Relaxed structures from a DFT study of the reaction SnH4(g) + H* → SnH3* + H2(g) (exchange with a surface group; the two bonds swap partners) at a surface Ge atom on H-covered Ge(111)

They can include metastable forms and reference structures, such as a clean host or a free molecule. Learned potentials proposed many of the starting structures, and made any amorphous part.

A slab (Ge72H22Sn), relaxed in r2SCAN+rVV10 with the first 27 atoms held:
95
Lattice="12.0007 0 0 -6.0004 10.3929 0 0 0 32.5" pbc="T T F"
H 0 0 6
H 4 0 6
H 8.001 0 6
H -2 3.464 6
H 2 3.464 6
H 6 3.464 6
H -4 6.929 6
H 0 6.929 6
H 4 6.929 6
Ge 0 0 7.54
Ge 4 0 7.54
Ge 8.001 0 7.54
Ge -2 3.464 7.54
Ge 2 3.464 7.54
Ge 6 3.464 7.54
Ge -4 6.929 7.54
Ge 0 6.929 7.54
Ge 4 6.929 7.54
Ge 0 2.309 8.357
Ge 4 2.309 8.357
Ge 8.001 2.309 8.357
Ge -2 5.774 8.357
Ge 2 5.774 8.357
Ge 6 5.774 8.357
Ge -4 9.238 8.357
Ge 0 9.238 8.357
Ge 4 9.238 8.357
Ge 0.002 2.308 10.794
Ge 4.003 2.309 10.794
Ge 8.003 2.308 10.794
Ge -1.998 5.772 10.794
Ge 2.003 5.772 10.794
Ge 6.003 5.772 10.794
Ge -3.999 9.236 10.794
Ge 0.004 9.236 10.794
Ge 4.003 9.236 10.794
Ge 2.005 1.152 11.61
Ge 6.004 1.152 11.609
Ge 10.005 1.152 11.611
Ge 0.004 4.616 11.611
Ge 4.004 4.618 11.613
Ge 8.005 4.617 11.611
Ge -1.996 8.082 11.609
Ge 2.006 8.08 11.613
Ge 6.003 8.08 11.613
Ge 2.007 1.151 14.055
Ge 6.006 1.15 14.054
Ge 10.007 1.151 14.056
Ge 0.006 4.615 14.056
Ge 4.006 4.617 14.06
Ge 8.007 4.615 14.056
Ge -1.994 8.081 14.053
Ge 2.008 8.078 14.06
Ge 6.004 8.078 14.06
Ge -1.992 3.459 14.874
Ge 2.008 3.458 14.873
Ge 6.008 3.458 14.871
Ge -3.991 6.925 14.871
Ge 0.006 6.925 14.871
Ge 4.008 6.923 14.891
Ge -5.992 10.388 14.873
Ge -1.993 10.388 14.875
Ge 2.007 10.388 14.872
Ge -1.991 3.458 17.315
Ge 2.009 3.457 17.313
Ge 6.01 3.456 17.311
Ge -3.989 6.924 17.31
Ge 0.007 6.924 17.309
Ge 4.01 6.921 17.339
Ge -5.99 10.387 17.312
Ge -1.991 10.387 17.316
Ge 2.007 10.387 17.312
Ge 0.011 2.302 18.097
Ge 4.011 2.304 18.097
Ge 8.01 2.302 18.096
Ge -1.989 5.768 18.094
Ge 2.001 5.763 18.098
Ge 6.021 5.761 18.097
Ge -3.991 9.231 18.098
Ge 0.01 9.231 18.098
Ge 4.01 9.24 18.098
H 0.014 2.3 19.64
H 4.014 2.303 19.64
H 8.01 2.301 19.639
H 1.972 5.749 19.638
H 6.055 5.744 19.637
H -1.987 5.769 19.637
H -3.988 9.228 19.64
H 0.013 9.228 19.64
H 4.012 9.267 19.639
H 3.987 5.305 21.535
H 5.436 7.683 21.613
H 2.65 7.745 21.688
Sn 4.039 6.884 22.18
H 4.085 6.801 23.884

A slab (Ge72H22Sn), relaxed in r2SCAN+rVV10 with the first 27 atoms held:
95
Lattice="12.0007 0 0 -6.0004 10.3929 0 0 0 32.5" pbc="T T F"
H 0 0 6
H 4 0 6
H 8.001 0 6
H -2 3.464 6
H 2 3.464 6
H 6 3.464 6
H -4 6.929 6
H 0 6.929 6
H 4 6.929 6
Ge 0 0 7.54
Ge 4 0 7.54
Ge 8.001 0 7.54
Ge -2 3.464 7.54
Ge 2 3.464 7.54
Ge 6 3.464 7.54
Ge -4 6.929 7.54
Ge 0 6.929 7.54
Ge 4 6.929 7.54
Ge 0 2.309 8.357
Ge 4 2.309 8.357
Ge 8.001 2.309 8.357
Ge -2 5.774 8.357
Ge 2 5.774 8.357
Ge 6 5.774 8.357
Ge -4 9.238 8.357
Ge 0 9.238 8.357
Ge 4 9.238 8.357
Ge 0.004 2.308 10.794
Ge 4.004 2.308 10.794
Ge 8.005 2.309 10.793
Ge -1.995 5.771 10.793
Ge 2.004 5.772 10.794
Ge 6.003 5.772 10.794
Ge -3.996 9.238 10.794
Ge 0.005 9.237 10.793
Ge 4.004 9.237 10.793
Ge 2.006 1.154 11.612
Ge 6.007 1.153 11.609
Ge 10.006 1.153 11.61
Ge 0.007 4.615 11.611
Ge 4.005 4.616 11.612
Ge 8.006 4.617 11.609
Ge -1.994 8.081 11.605
Ge 2.007 8.081 11.61
Ge 6.006 8.081 11.609
Ge -1.992 8.079 14.048
Ge 2.009 1.153 14.058
Ge 6.01 1.152 14.054
Ge 10.01 1.151 14.055
Ge 0.011 4.613 14.058
Ge 4.007 4.615 14.059
Ge 8.01 4.616 14.053
Ge 2.01 8.08 14.055
Ge 6.009 8.079 14.055
Ge -1.99 3.46 14.871
Ge 2.011 3.459 14.888
Ge 6.012 3.461 14.87
Ge -3.989 6.925 14.869
Ge 0.009 6.925 14.865
Ge 4.011 6.924 14.874
Ge -5.99 10.388 14.872
Ge -1.989 10.386 14.864
Ge 2.011 10.389 14.872
Ge -1.988 3.459 17.311
Ge 2.013 3.459 17.336
Ge 6.018 3.461 17.31
Ge -3.986 6.924 17.308
Ge 0.01 6.925 17.303
Ge 4.016 6.922 17.316
Ge -5.988 10.386 17.312
Ge -1.986 10.383 17.301
Ge 2.014 10.387 17.313
Ge 0.008 2.299 18.1
Ge 4.024 2.295 18.086
Ge 8.016 2.303 18.096
Ge -1.985 5.768 18.091
Ge 2.01 5.777 18.094
Ge 6.021 5.769 18.095
Ge -3.984 9.233 18.092
Ge 0.013 9.231 18.091
Ge 4.015 9.231 18.097
H -0.012 2.286 19.641
H 4.055 2.252 19.628
H 8.014 2.303 19.638
H -1.979 5.77 19.633
H 1.992 5.809 19.635
H 6.034 5.767 19.637
H -3.977 9.235 19.635
H 0.01 9.227 19.633
H 4.017 9.229 19.639
H 4.293 4.838 21.237
H 1.931 3.365 21.271
Sn 3.31 3.804 22.175
H 4.189 2.403 22.592
H 2.823 4.62 23.594

A slab (Ge72H20Sn), relaxed in r2SCAN+rVV10 with the first 27 atoms held:
93
Lattice="12.0007 0 0 -6.0004 10.3929 0 0 0 32.5" pbc="T T F"
H 0 0 6
H 4 0 6
H 8.001 0 6
H -2 3.464 6
H 2 3.464 6
H 6 3.464 6
H -4 6.929 6
H 0 6.929 6
H 4 6.929 6
Ge 0 0 7.54
Ge 4 0 7.54
Ge 8.001 0 7.54
Ge -2 3.464 7.54
Ge 2 3.464 7.54
Ge 6 3.464 7.54
Ge -4 6.929 7.54
Ge 0 6.929 7.54
Ge 4 6.929 7.54
Ge 0 2.309 8.357
Ge 4 2.309 8.357
Ge 8.001 2.309 8.357
Ge -2 5.774 8.357
Ge 2 5.774 8.357
Ge 6 5.774 8.357
Ge -4 9.238 8.357
Ge 0 9.238 8.357
Ge 4 9.238 8.357
Ge 0.003 2.304 10.792
Ge 4.006 2.306 10.795
Ge 8.003 2.308 10.793
Ge -1.997 5.769 10.796
Ge 2.005 5.773 10.795
Ge 6.002 5.769 10.796
Ge -3.998 9.239 10.793
Ge 0.006 9.24 10.795
Ge 4.007 9.237 10.792
Ge 2.006 1.155 11.612
Ge 6.007 1.155 11.613
Ge 10.004 1.152 11.608
Ge 0.008 4.613 11.612
Ge 4.002 4.613 11.621
Ge 8.005 4.615 11.612
Ge -1.993 8.081 11.596
Ge 2.01 8.083 11.609
Ge 6.005 8.078 11.606
Ge -1.994 8.085 14.034
Ge 6.012 8.081 14.05
Ge 10.007 1.15 14.054
Ge 2.008 1.156 14.059
Ge 6.009 1.154 14.06
Ge 0.012 4.605 14.061
Ge 4.003 4.609 14.071
Ge 8.003 4.611 14.058
Ge 2.014 8.084 14.056
Ge 0.007 6.925 14.841
Ge -1.993 3.458 14.87
Ge 2.006 3.454 14.914
Ge 6.007 3.461 14.895
Ge -3.985 6.925 14.854
Ge 4.016 6.922 14.876
Ge -5.991 10.387 14.868
Ge -1.992 10.387 14.86
Ge 2.01 10.391 14.876
Ge 4.007 -0.001 17.294
Ge -1.993 3.457 17.308
Ge 6.005 3.46 17.343
Ge -3.985 6.925 17.288
Ge -0.015 6.937 17.277
Ge 4.041 6.937 17.324
Ge -5.986 10.387 17.307
Ge 2.01 10.388 17.318
Ge 2.008 3.433 17.38
Ge 2.007 5.787 18.025
Ge -0.014 2.29 18.121
Ge 4.024 2.284 18.14
Ge 8.013 2.304 18.106
Ge -1.991 5.767 18.086
Ge 6.038 5.774 18.115
Ge -3.983 9.228 18.084
Ge 0.004 9.235 18.086
Ge 4.015 9.243 18.107
H 8.033 2.3 19.647
H -1.977 5.781 19.629
H 6.11 5.824 19.648
H 1.813 6.162 19.618
H -3.978 9.224 19.626
H -0.002 9.211 19.628
H 4.024 9.241 19.648
H -0.055 2.248 19.657
H 4.048 2.181 19.672
H 3.924 4.769 20.157
H 1.66 3.777 20.666
Sn 2.547 5.225 21.185

A slab (Ge72H20Sn), relaxed in r2SCAN+rVV10 with the first 27 atoms held:
93
Lattice="12.0007 0 0 -6.0004 10.3929 0 0 0 32.5" pbc="T T F"
H 0 0 6
H 4 0 6
H 8.001 0 6
H -2 3.464 6
H 2 3.464 6
H 6 3.464 6
H -4 6.929 6
H 0 6.929 6
H 4 6.929 6
Ge 0 0 7.54
Ge 4 0 7.54
Ge 8.001 0 7.54
Ge -2 3.464 7.54
Ge 2 3.464 7.54
Ge 6 3.464 7.54
Ge -4 6.929 7.54
Ge 0 6.929 7.54
Ge 4 6.929 7.54
Ge 0 2.309 8.357
Ge 4 2.309 8.357
Ge 8.001 2.309 8.357
Ge -2 5.774 8.357
Ge 2 5.774 8.357
Ge 6 5.774 8.357
Ge -4 9.238 8.357
Ge 0 9.238 8.357
Ge 4 9.238 8.357
Ge 0.002 2.308 10.794
Ge 4.003 2.308 10.794
Ge 8.003 2.308 10.794
Ge -1.998 5.772 10.794
Ge 2.003 5.772 10.795
Ge 6.003 5.772 10.794
Ge -3.998 9.237 10.793
Ge 0.003 9.237 10.794
Ge 4.003 9.237 10.794
Ge 2.004 1.152 11.611
Ge 6.005 1.152 11.612
Ge 10.004 1.152 11.612
Ge 0.004 4.617 11.612
Ge 4.005 4.616 11.612
Ge 8.004 4.616 11.612
Ge -1.996 8.081 11.61
Ge 2.004 8.081 11.612
Ge 6.005 8.081 11.611
Ge 2.006 1.15 14.057
Ge 6.007 1.151 14.059
Ge 10.006 1.151 14.059
Ge 0.006 4.615 14.057
Ge 4.007 4.615 14.057
Ge 8.007 4.615 14.059
Ge -1.994 8.08 14.056
Ge 2.007 8.08 14.058
Ge 6.007 8.079 14.056
Ge -1.992 3.46 14.878
Ge 2.007 3.459 14.873
Ge 6.008 3.46 14.878
Ge -3.992 6.924 14.874
Ge 0.008 6.924 14.873
Ge 4.009 6.924 14.873
Ge -5.993 10.387 14.875
Ge -1.993 10.389 14.875
Ge 2.008 10.388 14.878
Ge -1.99 3.458 17.319
Ge 2.007 3.463 17.314
Ge 6.01 3.459 17.32
Ge -3.99 6.924 17.315
Ge 0.014 6.923 17.314
Ge 4.006 6.919 17.314
Ge -5.991 10.386 17.316
Ge -1.992 10.388 17.316
Ge 2.009 10.387 17.32
Ge 0.011 2.301 18.1
Ge 4.008 2.305 18.099
Ge 8.011 2.303 18.103
Ge -1.987 5.769 18.098
Ge 2.01 5.767 18.129
Ge 6.012 5.769 18.1
Ge -3.99 9.232 18.099
Ge 0.009 9.232 18.1
Ge 4.011 9.228 18.099
H 0.013 2.295 19.642
H 4.006 2.305 19.642
H 8.014 2.303 19.645
H -1.981 5.77 19.642
H 6.021 5.771 19.641
H -3.987 9.23 19.641
H 0.006 9.233 19.642
H 4.014 9.222 19.642
Sn 2.028 5.76 20.743
H 0.909 4.612 21.343
H 3.588 5.358 21.32
H 1.604 7.306 21.342

A slab (Ge72H20Sn), relaxed in r2SCAN+rVV10 with the first 27 atoms held:
93
Lattice="12.0007 0 0 -6.0004 10.3929 0 0 0 32.5" pbc="T T F"
H 0 0 6
H 4 0 6
H 8.001 0 6
H -2 3.464 6
H 2 3.464 6
H 6 3.464 6
H -4 6.929 6
H 0 6.929 6
H 4 6.929 6
Ge 0 0 7.54
Ge 4 0 7.54
Ge 8.001 0 7.54
Ge -2 3.464 7.54
Ge 2 3.464 7.54
Ge 6 3.464 7.54
Ge -4 6.929 7.54
Ge 0 6.929 7.54
Ge 4 6.929 7.54
Ge 0 2.309 8.357
Ge 4 2.309 8.357
Ge 8.001 2.309 8.357
Ge -2 5.774 8.357
Ge 2 5.774 8.357
Ge 6 5.774 8.357
Ge -4 9.238 8.357
Ge 0 9.238 8.357
Ge 4 9.238 8.357
Ge 0.002 2.308 10.794
Ge 4.003 2.308 10.794
Ge 8.003 2.308 10.795
Ge -1.998 5.772 10.794
Ge 2.002 5.772 10.794
Ge 6.003 5.772 10.794
Ge -3.998 9.237 10.794
Ge 0.002 9.237 10.794
Ge 4.003 9.237 10.794
Ge 2.004 1.152 11.611
Ge 6.004 1.152 11.612
Ge 10.005 1.152 11.612
Ge 0.004 4.616 11.611
Ge 4.004 4.617 11.611
Ge 8.004 4.617 11.612
Ge -1.997 8.081 11.611
Ge 2.004 8.081 11.611
Ge 6.005 8.081 11.611
Ge 2.006 1.15 14.058
Ge 6.006 1.151 14.058
Ge 10.007 1.151 14.058
Ge 0.006 4.615 14.057
Ge 4.006 4.615 14.057
Ge 8.007 4.615 14.058
Ge -1.995 8.08 14.057
Ge 2.007 8.08 14.057
Ge 6.007 8.079 14.058
Ge -1.992 3.46 14.875
Ge 2.008 3.459 14.873
Ge 6.008 3.46 14.875
Ge -3.992 6.924 14.877
Ge 0.007 6.924 14.872
Ge 4.008 6.924 14.873
Ge -5.993 10.388 14.877
Ge -1.993 10.388 14.877
Ge 2.008 10.388 14.876
Ge -1.99 3.458 17.316
Ge 2.008 3.463 17.314
Ge 6.01 3.459 17.316
Ge -3.991 6.923 17.319
Ge 0.014 6.922 17.314
Ge 4.006 6.919 17.314
Ge -5.991 10.386 17.318
Ge -1.991 10.388 17.319
Ge 2.009 10.387 17.317
Ge 0.011 2.303 18.1
Ge 4.009 2.306 18.099
Ge 8.011 2.303 18.1
Ge -1.986 5.767 18.099
Ge 2.01 5.767 18.129
Ge 6.01 5.767 18.1
Ge -3.99 9.232 18.102
Ge 0.011 9.231 18.1
Ge 4.009 9.229 18.099
H 0.01 2.303 19.642
H 4.012 2.31 19.642
H 8.014 2.303 19.642
H -1.979 5.764 19.642
H 6.014 5.763 19.642
H -3.987 9.231 19.644
H 0.015 9.231 19.642
H 4.007 9.225 19.642
Sn 2.02 5.768 20.747
H 1.785 4.18 21.34
H 3.514 6.359 21.337
H 0.763 6.767 21.341
